Relaxed structures from a DFT study of F on C's site in C (Fd-3m)

They can include metastable forms and reference structures, such as a clean host or a free molecule. Learned potentials proposed many of the starting structures, and made any amorphous part.

A periodic cell (C215F, charge -2, net moment 1 μB), relaxed in HSE06:
216
Lattice="0 0 10.6793 0 -10.6793 0 10.6793 0 0" pbc="T T T"
C 4.14 -6.849 0.27
C 2.065 -4.766 0.276
C 0.44 -10.238 0.444
C 4.003 -10.235 0.444
C 7.567 -10.237 0.445
C 2.219 -8.455 0.445
C 5.801 -8.471 0.45
C 9.341 -8.458 0.444
C 0.45 -6.674 0.444
C 7.566 -6.674 0.445
C 9.346 -4.895 0.443
C 7.568 -3.112 0.446
C 2.224 -1.335 0.444
C 5.786 -1.332 0.446
C 9.338 -1.329 0.446
C 5.783 -4.894 0.458
C 0.429 -3.097 0.452
C 4.003 -3.119 0.455
C 6.683 -9.352 1.333
C 10.215 -9.363 1.336
C 3.111 -9.341 1.332
C 4.896 -7.575 1.317
C 8.455 -7.564 1.334
C 6.678 -5.78 1.338
C 10.242 -5.788 1.331
C 1.334 -4.013 1.299
C 8.459 -4.004 1.334
C 3.118 -2.226 1.337
C 6.693 -2.206 1.339
C 10.223 -2.213 1.33
C 1.335 -0.446 1.334
C 4.895 -0.442 1.335
C 8.452 -0.444 1.334
C 1.32 -7.58 1.354
C 4.952 -3.946 1.367
F 3.501 -5.534 1.585
C 2.223 -10.235 2.224
C 5.785 -10.232 2.225
C 9.336 -10.242 2.222
C 0.417 -8.484 2.211
C 7.565 -8.454 2.224
C 3.995 -8.446 2.22
C 5.783 -6.66 2.225
C 9.346 -6.676 2.223
C 0.459 -4.905 2.213
C 7.572 -4.891 2.228
C 2.236 -3.123 2.218
C 5.825 -3.075 2.234
C 9.348 -3.113 2.224
C 0.444 -1.336 2.222
C 4.008 -1.33 2.227
C 7.573 -1.326 2.225
C 2.065 -6.843 2.352
C 4.169 -4.749 2.37
C 1.331 -9.351 3.114
C 4.889 -9.338 3.111
C 8.453 -9.344 3.115
C 3.08 -7.572 3.113
C 6.672 -7.56 3.112
C 10.229 -7.569 3.114
C 1.334 -5.819 3.106
C 8.459 -5.784 3.115
C 6.697 -3.991 3.127
C 10.244 -4.012 3.107
C 1.34 -2.231 3.108
C 4.907 -2.206 3.125
C 8.462 -2.221 3.116
C 3.115 -0.443 3.114
C 6.678 -0.439 3.117
C 10.235 -0.447 3.114
C 4.952 -5.751 3.173
C 3.141 -3.966 3.152
C 0.445 -10.237 4.003
C 4.004 -10.233 4.007
C 7.565 -10.231 4.005
C 2.234 -8.473 4.023
C 5.78 -8.45 4.002
C 9.343 -8.454 4.004
C 0.429 -6.666 4.021
C 4.003 -6.663 4
C 7.568 -6.673 4.006
C 2.236 -4.901 3.996
C 5.825 -4.884 4.044
C 9.348 -4.895 4.005
C 0.45 -3.12 3.999
C 4.014 -3.086 4.033
C 7.577 -3.107 4.011
C 2.226 -1.335 4.004
C 5.791 -1.324 4.011
C 9.349 -1.335 4.004
C 3.111 -9.358 4.908
C 6.673 -9.341 4.893
C 10.235 -9.344 4.893
C 1.334 -7.566 4.897
C 4.89 -7.56 4.891
C 8.454 -7.565 4.895
C 3.118 -5.782 4.893
C 6.693 -5.78 4.913
C 10.223 -5.789 4.906
C 1.34 -4.011 4.888
C 4.907 -3.994 4.913
C 8.462 -4.003 4.897
C 3.119 -2.212 4.906
C 6.68 -2.219 4.899
C 10.238 -2.227 4.892
C 1.335 -0.447 4.894
C 4.896 -0.44 4.897
C 8.457 -0.443 4.895
C 2.226 -10.241 5.789
C 5.785 -10.231 5.785
C 9.345 -10.233 5.784
C 0.444 -8.455 5.784
C 4.003 -8.456 5.784
C 7.563 -8.453 5.783
C 2.224 -6.675 5.784
C 5.786 -6.673 5.787
C 9.338 -6.673 5.789
C 0.444 -4.897 5.783
C 4.008 -4.892 5.788
C 7.573 -4.894 5.793
C 2.226 -3.115 5.784
C 5.791 -3.108 5.794
C 9.349 -3.114 5.784
C 0.446 -1.337 5.782
C 4.005 -1.328 5.79
C 7.568 -1.332 5.787
C 1.333 -9.346 6.673
C 4.894 -9.344 6.673
C 8.454 -9.344 6.674
C 3.114 -7.564 6.673
C 6.674 -7.565 6.674
C 10.232 -7.566 6.673
C 1.335 -5.785 6.672
C 4.895 -5.784 6.676
C 8.452 -5.784 6.675
C 3.115 -4.004 6.676
C 6.678 -4.002 6.68
C 10.235 -4.004 6.672
C 1.335 -2.225 6.671
C 4.896 -2.221 6.679
C 8.457 -2.224 6.676
C 3.113 -0.445 6.673
C 6.675 -0.443 6.676
C 10.235 -0.445 6.673
C 0.444 -10.234 7.564
C 4.002 -10.24 7.558
C 7.564 -10.233 7.565
C 2.222 -8.457 7.56
C 5.784 -8.455 7.562
C 9.344 -8.454 7.564
C 0.44 -6.675 7.56
C 4.003 -6.675 7.563
C 7.567 -6.673 7.561
C 2.223 -4.895 7.563
C 5.785 -4.893 7.566
C 9.336 -4.897 7.556
C 0.445 -3.115 7.561
C 4.003 -3.112 7.565
C 7.565 -3.113 7.567
C 2.226 -1.33 7.557
C 5.785 -1.334 7.567
C 9.345 -1.335 7.565
C 3.113 -9.359 8.439
C 4.894 -7.568 8.447
C 6.683 -5.785 8.446
C 10.215 -5.782 8.435
C 1.331 -4.005 8.447
C 3.111 -2.211 8.44
C 6.674 -9.344 8.454
C 10.234 -9.344 8.454
C 1.334 -7.563 8.453
C 8.453 -7.565 8.453
C 3.111 -5.787 8.457
C 4.889 -4.008 8.46
C 8.453 -4.004 8.454
C 6.673 -2.225 8.457
C 10.235 -2.226 8.454
C 1.333 -0.445 8.452
C 4.894 -0.446 8.454
C 8.454 -0.445 8.454
C 2.222 -10.238 9.341
C 5.784 -10.236 9.343
C 9.344 -10.234 9.344
C 0.444 -8.454 9.344
C 3.994 -8.479 9.319
C 7.565 -8.455 9.343
C 2.219 -6.673 9.343
C 5.801 -6.669 9.327
C 9.341 -6.675 9.34
C 0.417 -4.907 9.314
C 7.565 -4.895 9.344
C 2.234 -3.095 9.325
C 5.78 -3.117 9.348
C 9.343 -3.115 9.344
C 0.444 -1.335 9.343
C 4.003 -1.334 9.342
C 7.563 -1.335 9.345
C 3.995 -4.899 9.352
C 4.894 -9.351 10.23
C 1.334 -9.345 10.235
C 8.453 -9.345 10.233
C 3.114 -7.583 10.215
C 6.679 -7.565 10.233
C 10.235 -7.562 10.236
C 1.32 -5.765 10.218
C 4.896 -5.802 10.223
C 8.455 -5.784 10.234
C 3.079 -4.006 10.226
C 6.672 -4.006 10.238
C 10.229 -4.005 10.229
C 1.334 -2.221 10.232
C 4.89 -2.228 10.238
C 8.454 -2.224 10.233
C 3.114 -0.446 10.234
C 6.674 -0.445 10.233
C 10.232 -0.445 10.232
